Relaxed structures from a DFT study of interstitial Cu at the threading mixed (a+c) dislocation in GaN (P63mc)

They can include metastable forms and reference structures, such as a clean host or a free molecule. Learned potentials proposed many of the starting structures, and made any amorphous part.

The defect in the dipole's cell (CuGa336N336, charge -3), relaxed in r2SCAN:
673
Lattice="19.2073 -19.3712 2.4399 18.9034 19.3712 -3.2153 0 0 10.3674" pbc="T T T"
N 13.851 12.018 -2.009
N 21.741 9.212 -1.75
N 17.033 11.992 -1.762
N 23.381 11.988 -1.756
N 20.229 11.978 -1.692
N 21.994 14.758 -1.572
N 15.629 14.854 -1.562
Ga 28.06 7.438 -1.514
Ga 13.725 10.18 -1.49
N 18.839 14.763 -1.543
Ga 26.474 10.154 -1.36
N 20.689 17.54 -1.357
Ga 15.321 7.295 -1.343
N 17.527 17.582 -1.329
Ga 26.632 4.705 -1.166
Ga 24.931 7.416 -1.207
Ga 16.925 10.125 -1.208
Ga 23.327 10.152 -1.155
Ga 15.385 12.95 -1.177
Ga 24.973 12.91 -1.153
Ga 18.564 7.352 -1.116
Ga 21.772 7.388 -1.078
Ga 20.145 10.131 -1.102
Ga 23.506 4.655 -0.972
Ga 18.628 12.896 -1.033
Ga 21.819 12.903 -1.034
Ga 20.332 4.617 -0.928
Ga 17.258 15.697 -0.859
Ga 20.434 15.673 -0.853
Ga 25.409 1.941 -0.782
Ga 19.116 1.834 -0.655
Ga 22.266 1.877 -0.691
Ga 35.362 0.976 -0.574
Ga 32.195 1.213 -0.636
Ga 19.133 18.453 -0.63
N 32.583 4.778 -0.362
N 7.097 4.644 -0.266
Ga 12.85 0.545 -0.128
Ga 34.174 3.76 -0.102
N 10.373 4.581 -0.095
N 8.875 7.4 -0.057
Ga 9.895 0.847 0.047
Ga 3.596 0.923 0.094
Ga 6.755 0.918 0.067
N 10.552 10.219 0.11
N 12.142 7.321 0.249
Ga 16.769 -3.796 0.298
Ga 5.463 3.702 0.284
Ga 8.673 3.675 0.348
N 29.576 4.783 0.252
N 13.755 4.4 0.442
N 28 7.462 0.426
Ga 7.226 6.482 0.457
N 13.777 10.162 0.487
Ga 11.942 3.589 0.577
N 15.354 7.272 0.629
N 26.431 10.177 0.584
N 12.21 -4.778 0.733
Ga 31.208 4.042 0.721
Ga 10.445 6.433 0.656
N 24.909 7.414 0.739
Ga 15.398 -6.592 0.828
N 26.603 4.687 0.776
N 18.584 7.327 0.846
N 16.961 10.115 0.76
N 23.309 10.163 0.795
N 24.933 12.943 0.795
N 15.485 12.979 0.797
N 10.661 -7.445 0.894
Ga 31.078 -4.121 0.936
N 17.124 4.502 0.927
Ga 29.625 6.583 0.879
N 21.775 7.375 0.875
Ga 12.116 9.234 0.896
N 20.151 10.131 0.855
N 18.645 12.919 0.928
N 21.803 12.928 0.92
Cu 31.19 -6.62 1.013
N 20.354 4.584 1.032
N 23.515 4.631 0.979
Ga 13.855 -9.28 1.075
N 33.594 -1.631 1.146
N 28.631 1.997 1.07
Ga 13.691 6.305 1.052
Ga 28.04 9.26 1.065
N 17.268 15.747 1.095
N 20.413 15.714 1.099
Ga 13.848 -4.057 1.189
N 25.446 1.897 1.174
Ga 15.308 9.177 1.248
Ga 13.789 12.071 1.171
N 7.58 -7.395 1.255
Ga 12.29 -6.589 1.341
N 9.25 -4.673 1.286
N 30.321 -0.569 1.298
N 32.225 1.343 1.306
N 15.989 1.652 1.336
N 19.139 1.788 1.303
N 22.292 1.846 1.265
Ga 26.52 6.522 1.297
N 19.105 18.503 1.324
N 27.28 -0.803 1.412
N 35.387 1.056 1.386
Ga 28.21 3.823 1.36
Ga 16.966 6.4 1.424
Ga 24.904 9.24 1.351
Ga 10.71 -9.25 1.505
N 6.204 -4.613 1.531
N 24.165 -0.904 1.51
Ga 23.383 6.48 1.509
Ga 18.538 9.197 1.451
Ga 21.743 9.222 1.481
Ga 16.997 11.979 1.459
Ga 20.208 11.973 1.536
Ga 23.379 11.985 1.479
N 29.196 -3.477 1.552
N 11.21 -1.989 1.57
N 21.027 -0.953 1.597
Ga 15.567 3.533 1.566
Ga 25.132 3.743 1.629
Ga 20.2 6.451 1.553
Ga 15.623 14.793 1.638
Ga 33.286 -3.516 1.653
N 8.084 -1.852 1.708
N 14.748 -1.365 1.691
N 17.868 -1.047 1.692
Ga 18.795 3.659 1.726
Ga 21.988 3.705 1.732
Ga 18.801 14.748 1.676
Ga 21.968 14.744 1.658
Ga 9.188 -6.511 1.797
N 22.95 -3.701 1.848
N 26.104 -3.652 1.788
N 4.938 -1.832 1.805
Ga 35.208 -0.831 1.849
N 12.827 0.572 1.802
N 34.152 3.862 1.835
Ga 10.848 -3.825 1.862
Ga 32.137 -0.625 1.877
Ga 27.108 1.051 1.871
Ga 30.327 1.369 1.93
Ga 17.489 17.54 1.902
Ga 20.653 17.517 1.872
N 19.826 -3.743 1.971
N 3.623 0.945 2.049
N 6.779 0.941 2.021
N 9.907 0.883 1.997
Ga 20.774 0.919 2.026
Ga 23.931 0.961 1.956
N 23.087 -14.724 2.141
N 21.599 -6.49 2.136
N 24.786 -6.462 2.077
Ga 28.964 -1.656 2.08
Ga 17.644 0.843 2.078
Ga 33.844 2.001 2.146
N 19.919 -14.72 2.214
N 24.836 -11.97 2.245
N 23.264 -9.231 2.226
N 28.044 -6.399 2.193
N 16.749 -3.88 2.233
Ga 7.799 -3.71 2.162
Ga 25.817 -1.779 2.202
Ga 14.649 0.586 2.239
N 5.485 3.72 2.241
N 21.637 -11.984 2.268
N 20.09 -9.254 2.341
N 26.489 -9.199 2.277
N 18.462 -6.541 2.347
Ga 4.681 -3.691 2.303
Ga 22.665 -1.833 2.291
N 8.698 3.701 2.31
N 16.793 -14.666 2.405
N 18.481 -11.976 2.437
Ga 19.518 -1.878 2.393
Ga 12.876 -1.388 2.404
Ga 9.721 -0.999 2.401
N 7.239 6.486 2.416
Ga 24.596 -4.583 2.541
Ga 27.841 -4.493 2.497
Ga 16.373 -2.033 2.515
Ga 3.387 -0.921 2.543
Ga 6.55 -0.927 2.484
N 11.967 3.599 2.53
N 31.089 3.792 2.538
Ga 19.635 -18.45 2.582
N 16.941 -9.262 2.615
Ga 21.445 -4.624 2.625
N 10.476 6.432 2.622
Ga 11.567 1.71 2.723
Ga 8.399 1.826 2.745
Ga 5.232 1.854 2.741
Ga 21.494 -15.683 2.752
N 15.347 -11.941 2.761
Ga 23.23 -7.37 2.783
Ga 26.456 -7.307 2.809
N 15.341 -6.564 2.766
Ga 18.366 -4.686 2.827
Ga 2.067 1.848 2.776
N 29.559 6.539 2.817
Ga 18.354 -15.678 2.867
Ga 23.236 -12.903 2.855
Ga 21.702 -10.154 2.919
Ga 24.887 -10.115 2.882
Ga 20.081 -7.415 2.919
Ga 32.691 4.687 2.884
N 12.152 9.189 2.872
Ga 20.074 -12.922 2.95
Ga 28.11 -10.081 3.021
N 13.797 -9.246 3.015
N 31.498 -6.186 3.049
N 13.729 -3.78 3.006
Ga 7.112 4.621 2.954
N 13.754 6.291 3.031
N 27.99 9.237 3.005
Ga 18.557 -10.172 3.113
Ga 29.81 -7.186 3.107
Ga 10.372 4.545 3.116
N 13.921 11.942 3.137
Ga 16.947 -12.9 3.19
N 12.218 -11.903 3.203
Ga 16.969 -7.447 3.224
N 26.465 6.484 3.24
Ga 8.859 7.39 3.153
N 15.376 9.127 3.219
N 12.227 -6.531 3.28
Ga 15.315 -4.728 3.322
N 28.112 3.743 3.298
N 24.879 9.226 3.297
Ga 10.502 10.2 3.306
N 10.654 -9.213 3.446
N 17.007 6.365 3.39
N 18.572 9.181 3.412
N 21.746 9.209 3.433
N 17.054 11.969 3.425
N 23.385 11.987 3.428
Ga 15.423 -10.154 3.451
N 15.544 3.52 3.518
Ga 29.714 4.734 3.499
N 20.2 6.423 3.51
N 23.353 6.451 3.458
Ga 12.095 7.313 3.458
N 20.238 11.973 3.492
Ga 13.844 -12.818 3.606
N 33.305 -3.512 3.613
N 25.065 3.698 3.574
N 15.763 14.804 3.578
N 18.872 14.759 3.632
N 22.006 14.756 3.609
Ga 13.849 -7.455 3.673
N 9.129 -6.468 3.739
N 18.768 3.621 3.686
N 21.942 3.663 3.686
Ga 13.783 4.431 3.674
Ga 28.06 7.438 3.67
Ga 13.753 10.112 3.723
N 10.753 -3.741 3.796
N 35.18 -0.796 3.802
N 32.124 -0.609 3.817
N 27.036 1.016 3.824
Ga 15.33 7.279 3.846
Ga 26.475 10.154 3.824
N 20.689 17.54 3.827
Ga 12.28 -10.121 3.875
N 23.865 0.913 3.91
N 30.278 1.305 3.871
N 17.524 17.575 3.861
Ga 12.364 -4.733 3.98
N 28.859 -1.665 4.025
N 17.598 0.795 4.027
N 20.72 0.868 3.979
Ga 26.633 4.704 4.019
Ga 24.933 7.415 3.977
Ga 16.941 10.108 3.983
Ga 23.33 10.151 4.029
Ga 15.441 12.935 4.034
Ga 24.975 12.91 4.031
Ga 10.728 -7.427 4.139
Ga 31.544 -4.339 4.136
N 7.736 -3.659 4.106
N 33.849 2.074 4.098
Ga 17.091 4.555 4.143
Ga 18.569 7.346 4.069
Ga 21.775 7.385 4.106
Ga 20.151 10.127 4.082
N 22.598 -1.886 4.244
N 25.742 -1.829 4.154
N 14.611 0.552 4.172
Ga 23.51 4.65 4.212
Ga 18.642 12.894 4.152
Ga 21.824 12.903 4.151
N 4.637 -3.649 4.252
N 19.46 -1.936 4.346
N 12.824 -1.323 4.338
Ga 28.59 2.057 4.303
Ga 20.336 4.614 4.257
Ga 20.452 15.672 4.331
Ga 33.537 -1.73 4.375
N 6.497 -0.88 4.439
N 9.665 -0.949 4.36
Ga 25.424 1.926 4.402
Ga 17.312 15.687 4.352
N 19.662 -18.415 4.54
Ga 7.605 -7.397 4.497
Ga 9.281 -4.698 4.53
N 24.533 -4.631 4.493
N 27.736 -4.557 4.465
N 16.368 -2.116 4.463
N 3.346 -0.876 4.496
Ga 19.12 1.831 4.529
Ga 22.274 1.872 4.493
N 21.378 -4.672 4.574
Ga 27.272 -0.778 4.645
Ga 30.31 -0.588 4.555
Ga 35.36 0.972 4.614
Ga 32.196 1.218 4.553
Ga 15.973 1.731 4.558
Ga 19.132 18.454 4.556
N 21.512 -15.66 4.705
N 23.192 -7.397 4.738
Ga 24.16 -0.88 4.742
N 11.506 1.788 4.679
N 2.027 1.891 4.73
N 5.193 1.892 4.696
N 8.362 1.868 4.701
N 18.363 -15.637 4.816
N 23.239 -12.894 4.809
N 24.876 -10.127 4.84
N 26.428 -7.353 4.773
N 18.279 -4.748 4.77
Ga 6.196 -4.628 4.768
Ga 11.159 -2.074 4.805
Ga 21.015 -0.918 4.825
N 32.583 4.777 4.823
N 20.064 -12.904 4.899
N 21.678 -10.157 4.87
N 20.026 -7.439 4.865
Ga 29.338 -3.492 4.861
Ga 8.052 -1.883 4.935
Ga 14.725 -1.28 4.93
Ga 17.856 -0.985 4.915
N 7.091 4.633 4.915
N 28.112 -10.118 4.985
Ga 26.117 -3.629 4.998
Ga 4.906 -1.852 5.034
N 16.919 -12.87 5.131
N 18.517 -10.171 5.057
N 29.761 -7.297 5.102
Ga 22.947 -3.675 5.074
Ga 12.851 0.543 5.056
Ga 34.174 3.76 5.082
N 10.371 4.573 5.087
N 8.858 7.367 5.118
N 16.895 -7.479 5.166
Ga 19.824 -3.706 5.204
Ga 9.895 0.846 5.23
Ga 18.115 -17.5 5.293
Ga 24.79 -6.431 5.3
N 15.191 -4.82 5.258
Ga 3.594 0.922 5.277
Ga 6.754 0.916 5.251
N 10.505 10.121 5.267
Ga 19.968 -14.757 5.449
Ga 23.12 -14.749 5.369
N 15.367 -10.164 5.392
Ga 21.61 -6.464 5.367
Ga 28.043 -6.375 5.395
N 29.573 4.782 5.436
N 12.137 7.303 5.432
N 13.782 -12.837 5.544
Ga 21.669 -11.992 5.501
Ga 24.847 -11.972 5.47
Ga 23.277 -9.215 5.454
Ga 26.48 -9.183 5.5
Ga 16.777 -3.797 5.481
Ga 5.459 3.696 5.467
Ga 8.67 3.67 5.531
Ga 16.866 -14.72 5.645
Ga 20.121 -9.244 5.577
N 13.772 -7.488 5.613
Ga 18.489 -6.512 5.587
N 13.757 4.393 5.627
Ga 7.214 6.465 5.64
N 28 7.462 5.609
Ga 18.535 -11.995 5.676
N 13.753 10.152 5.686
N 12.217 -10.143 5.814
Ga 11.942 3.585 5.76
Ga 10.439 6.421 5.839
N 15.352 7.27 5.815
N 26.431 10.177 5.768
Ga 16.992 -9.272 5.856
N 12.213 -4.778 5.916
Ga 31.206 4.045 5.906
N 24.91 7.414 5.922
N 16.951 10.114 5.946
Ga 15.417 -11.978 6.003
Ga 15.401 -6.591 6.012
Ga 31.487 -6.517 6.031
N 26.604 4.685 5.96
N 18.583 7.328 6.031
N 20.148 10.129 6.038
N 23.308 10.162 5.979
N 24.931 12.943 5.979
N 15.417 12.971 5.991
N 10.662 -7.445 6.077
N 31.939 -4.594 6.097
N 17.123 4.502 6.112
Ga 29.623 6.583 6.063
N 21.774 7.374 6.059
Ga 12.097 9.212 6.085
N 18.629 12.912 6.11
N 21.798 12.926 6.104
N 20.354 4.585 6.216
N 23.515 4.63 6.162
Ga 13.689 6.3 6.237
Ga 28.039 9.26 6.249
Ga 13.856 -9.279 6.259
N 33.568 -1.669 6.307
N 28.634 1.99 6.257
N 17.304 15.732 6.304
N 20.426 15.711 6.284
Ga 12.287 -11.944 6.447
N 7.582 -7.395 6.439
Ga 13.851 -4.056 6.371
N 22.293 1.846 6.448
N 25.448 1.893 6.357
Ga 15.291 9.183 6.439
Ga 13.67 12.107 6.428
Ga 12.292 -6.589 6.525
N 9.253 -4.673 6.469
N 30.314 -0.595 6.489
N 32.224 1.316 6.494
N 15.989 1.652 6.52
N 19.139 1.788 6.487
Ga 28.211 3.817 6.547
Ga 26.52 6.52 6.481
Ga 24.903 9.24 6.535
N 19.11 18.504 6.508
N 27.276 -0.819 6.587
N 35.379 1.035 6.57
Ga 16.963 6.402 6.609
Ga 18.531 9.2 6.636
Ga 16.959 11.985 6.643
Ga 10.711 -9.25 6.689
N 6.209 -4.614 6.714
N 24.164 -0.905 6.694
Ga 15.563 3.533 6.747
Ga 20.199 6.452 6.737
Ga 23.383 6.48 6.692
Ga 21.741 9.221 6.665
Ga 20.197 11.97 6.719
Ga 23.376 11.984 6.662
Ga 33.445 -3.598 6.784
N 11.21 -1.989 6.754
N 21.025 -0.952 6.78
Ga 25.132 3.741 6.81
Ga 21.975 14.742 6.843
Ga 15.585 14.819 6.828
N 29.22 -3.563 6.869
N 8.084 -1.852 6.892
N 14.748 -1.365 6.875
N 17.867 -1.046 6.875
Ga 18.794 3.66 6.91
Ga 21.987 3.705 6.916
Ga 18.817 14.739 6.867
Ga 9.189 -6.511 6.98
Ga 10.851 -3.825 7.046
N 22.941 -3.701 7.027
N 26.075 -3.658 6.952
N 4.939 -1.831 6.988
Ga 35.187 -0.857 7.048
N 12.827 0.572 6.986
Ga 27.107 1.039 7.047
N 34.151 3.853 7.017
Ga 32.129 -0.661 7.078
Ga 23.93 0.96 7.138
Ga 30.326 1.348 7.119
Ga 17.487 17.539 7.077
Ga 20.655 17.516 7.055
N 18.076 -17.451 7.247
N 19.823 -3.742 7.153
Ga 28.941 -1.691 7.243
N 3.621 0.945 7.232
N 6.778 0.941 7.205
N 9.907 0.882 7.181
Ga 20.773 0.919 7.209
N 23.084 -14.727 7.324
N 21.595 -6.49 7.319
N 24.775 -6.467 7.259
Ga 7.802 -3.71 7.345
Ga 17.643 0.843 7.261
Ga 33.839 1.99 7.331
N 19.916 -14.722 7.398
N 24.829 -11.978 7.428
N 23.258 -9.235 7.408
N 28.012 -6.445 7.357
N 16.749 -3.879 7.416
Ga 25.807 -1.785 7.383
Ga 14.648 0.587 7.423
N 5.482 3.717 7.425
N 21.634 -11.986 7.451
N 20.087 -9.254 7.524
N 26.473 -9.22 7.46
N 18.46 -6.54 7.531
Ga 4.687 -3.691 7.487
Ga 22.66 -1.834 7.472
N 8.697 3.7 7.493
N 16.793 -14.667 7.588
N 18.48 -11.977 7.621
Ga 19.516 -1.877 7.575
Ga 12.876 -1.388 7.587
Ga 9.721 -0.999 7.585
N 7.231 6.477 7.6
Ga 24.571 -4.588 7.72
Ga 27.734 -4.533 7.657
Ga 16.372 -2.033 7.698
Ga 3.388 -0.92 7.727
Ga 6.55 -0.927 7.668
N 11.966 3.599 7.713
N 31.09 3.79 7.721
Ga 19.634 -18.45 7.767
N 16.94 -9.262 7.798
Ga 21.438 -4.624 7.807
Ga 30.904 -4.471 7.78
N 10.471 6.43 7.806
Ga 21.492 -15.685 7.935
N 15.347 -11.942 7.945
N 15.34 -6.564 7.95
N 31.293 -6.525 7.93
Ga 11.567 1.71 7.907
Ga 8.399 1.825 7.929
Ga 5.232 1.853 7.926
Ga 23.231 -12.908 8.039
Ga 23.219 -7.375 7.967
Ga 26.423 -7.33 7.997
Ga 18.364 -4.686 8.011
Ga 2.066 1.847 7.961
N 29.559 6.539 8
Ga 18.352 -15.681 8.052
Ga 20.071 -12.924 8.134
Ga 21.697 -10.157 8.104
Ga 24.873 -10.127 8.068
Ga 20.078 -7.416 8.103
Ga 7.109 4.616 8.14
Ga 32.693 4.684 8.068
N 12.127 9.198 8.059
Ga 28.076 -10.136 8.209
N 13.797 -9.246 8.199
N 13.729 -3.779 8.189
N 13.748 6.297 8.215
N 27.99 9.237 8.189
Ga 18.555 -10.172 8.297
Ga 29.649 -7.356 8.327
Ga 10.372 4.545 8.3
Ga 8.852 7.381 8.342
Ga 16.946 -12.9 8.374
N 12.218 -11.904 8.387
Ga 16.968 -7.447 8.408
N 26.464 6.486 8.424
N 15.356 9.145 8.406
N 12.227 -6.531 8.464
Ga 15.315 -4.727 8.506
N 28.112 3.745 8.482
N 24.878 9.227 8.481
Ga 10.475 10.213 8.498
Ga 15.423 -10.154 8.635
N 10.654 -9.213 8.63
N 17 6.372 8.574
N 23.35 6.455 8.641
Ga 12.091 7.324 8.64
N 18.562 9.19 8.596
N 33.453 -3.446 8.66
N 15.541 3.523 8.7
Ga 29.716 4.734 8.683
N 20.195 6.428 8.694
Ga 13.844 -12.818 8.79
N 25.06 3.706 8.755
Ga 13.849 -7.455 8.857
N 9.129 -6.468 8.923
N 18.764 3.624 8.869
N 21.938 3.666 8.869
Ga 13.781 4.437 8.857
N 10.753 -3.741 8.98
N 35.185 -0.78 8.992
N 32.128 -0.614 9.014
N 27.015 1.041 9
Ga 12.28 -10.122 9.059
N 23.855 0.919 9.093
N 30.273 1.295 9.055
Ga 12.364 -4.732 9.163
N 28.782 -1.577 9.175
N 17.594 0.797 9.211
N 20.713 0.871 9.162
Ga 10.727 -7.427 9.323
N 7.737 -3.659 9.29
N 25.712 -1.822 9.339
N 33.847 2.076 9.281
Ga 17.087 4.56 9.324
N 4.641 -3.649 9.436
N 22.58 -1.884 9.425
N 14.61 0.553 9.356
N 30.617 -3.961 9.521
N 19.451 -1.935 9.529
Ga 33.532 -1.782 9.538
N 12.822 -1.321 9.522
N 9.665 -0.948 9.543
Ga 28.589 2.056 9.482
N 27.544 -4.6 9.607
N 16.364 -2.115 9.647
N 6.498 -0.879 9.623
N 19.66 -18.416 9.723
Ga 7.604 -7.397 9.68
Ga 9.281 -4.698 9.714
N 24.463 -4.638 9.673
N 3.349 -0.875 9.68
Ga 30.309 -0.614 9.73
Ga 15.97 1.734 9.741
N 21.351 -4.675 9.756
Ga 27.216 -0.727 9.835
N 21.51 -15.662 9.889
N 23.169 -7.404 9.921
Ga 24.136 -0.872 9.926
N 11.506 1.791 9.864
N 2.029 1.893 9.914
N 5.195 1.895 9.88
N 8.363 1.872 9.885
N 18.359 -15.643 10
N 23.235 -12.897 9.993
N 24.863 -10.135 10.025
N 20.015 -7.443 10.049
N 26.376 -7.364 9.958
N 18.267 -4.75 9.954
Ga 6.198 -4.628 9.952
Ga 28.939 -3.354 9.979
Ga 11.159 -2.073 9.989
Ga 21.003 -0.914 10.01
N 20.061 -12.908 10.083
N 21.671 -10.162 10.054
Ga 8.053 -1.883 10.119
Ga 14.722 -1.279 10.114
Ga 17.85 -0.983 10.099
N 18.513 -10.174 10.241
N 28.086 -10.146 10.173
N 29.594 -7.359 10.248
Ga 26.01 -3.627 10.202
Ga 4.908 -1.852 10.217
N 16.918 -12.874 10.315
Ga 22.906 -3.671 10.263
N 16.89 -7.48 10.35
N 15.185 -4.82 10.443
Ga 19.808 -3.705 10.39
Ga 18.108 -17.509 10.477
Ga 24.759 -6.435 10.485
Ga 19.965 -14.761 10.632
Ga 23.118 -14.752 10.554
N 15.365 -10.166 10.575
Ga 23.269 -9.22 10.639
Ga 21.596 -6.465 10.551
Ga 27.987 -6.378 10.585
N 13.782 -12.839 10.728
Ga 21.666 -11.995 10.685
Ga 24.843 -11.977 10.655
Ga 26.47 -9.188 10.68
Ga 16.864 -14.725 10.829
Ga 20.117 -9.246 10.761
N 13.77 -7.489 10.796
Ga 18.483 -6.513 10.772
Ga 18.532 -11.998 10.86
N 12.217 -10.144 10.998
Ga 16.99 -9.274 11.041
Ga 15.416 -11.979 11.187
Ga 12.288 -11.945 11.63
N 18.081 -17.445 12.43
